Relaxed structures: Fm-3m TiN(100) on P63/mmc InSe(0001)

5 cells of TiN(100) on 3 of InSe(0001), with [001] along [11-20]; the film is strained by −1.2% and −4.9% in the plane and +1.2% along its normal. The learned potential PET-MAD placed the film on the substrate, for up to three pairs of terminations. DFT then relaxed up to 6 Å on each side of the interface, with the rest of the substrate held and the rest of the film rigid, and the same atoms of each slab alone.

The strained slab of Fm-3m TiN(100) alone (30 N and 30 Ti atoms), relaxed in r2SCAN+rVV10:
60
Lattice="4.0256 0 0 -2.0128 10.4589 0 0 0 24" pbc="T T F"
N 1.94 1.299 6.573
N -0.073 3.391 6.573
N 1.94 5.483 6.573
N -0.073 7.574 6.573
N 1.94 9.666 6.573
Ti -0.073 1.299 6.765
Ti 1.94 3.391 6.765
Ti -0.073 5.483 6.765
Ti 1.94 7.574 6.765
Ti -0.073 9.666 6.765
N -0.073 1.299 8.77
Ti 1.94 1.299 8.804
Ti -0.073 3.391 8.804
N 1.94 3.391 8.77
N -0.073 5.483 8.77
Ti 1.94 5.483 8.804
Ti -0.073 7.574 8.804
N 1.94 7.574 8.77
N -0.073 9.666 8.77
Ti 1.94 9.666 8.804
Ti -0.073 1.299 10.878
N 1.94 1.3 10.947
N -0.073 3.391 10.947
Ti 1.94 3.391 10.878
Ti -0.073 5.483 10.878
N 1.94 5.483 10.947
N -0.073 7.575 10.947
Ti 1.94 7.575 10.878
Ti -0.073 9.666 10.878
N 1.94 9.666 10.947
N -0.072 1.299 13.056
Ti 1.94 1.3 13.087
Ti -0.073 3.392 13.087
N 1.94 3.391 13.056
N -0.072 5.483 13.056
Ti 1.94 5.484 13.087
Ti -0.073 7.575 13.087
N 1.94 7.574 13.056
N -0.072 9.666 13.056
Ti 1.94 9.667 13.087
Ti -0.076 1.297 15.185
N 1.939 1.297 15.208
N -0.074 3.389 15.208
Ti 1.937 3.389 15.185
Ti -0.076 5.481 15.185
N 1.938 5.481 15.208
N -0.074 7.573 15.208
Ti 1.937 7.572 15.185
Ti -0.076 9.664 15.185
N 1.938 9.665 15.208
Ti 1.939 1.297 17.218
Ti -0.074 3.389 17.218
Ti 1.939 5.481 17.218
Ti -0.074 7.573 17.218
Ti 1.939 9.664 17.218
N -0.073 1.3 17.439
N 1.939 3.392 17.439
N -0.073 5.484 17.439
N 1.939 7.575 17.439
N -0.073 9.667 17.439
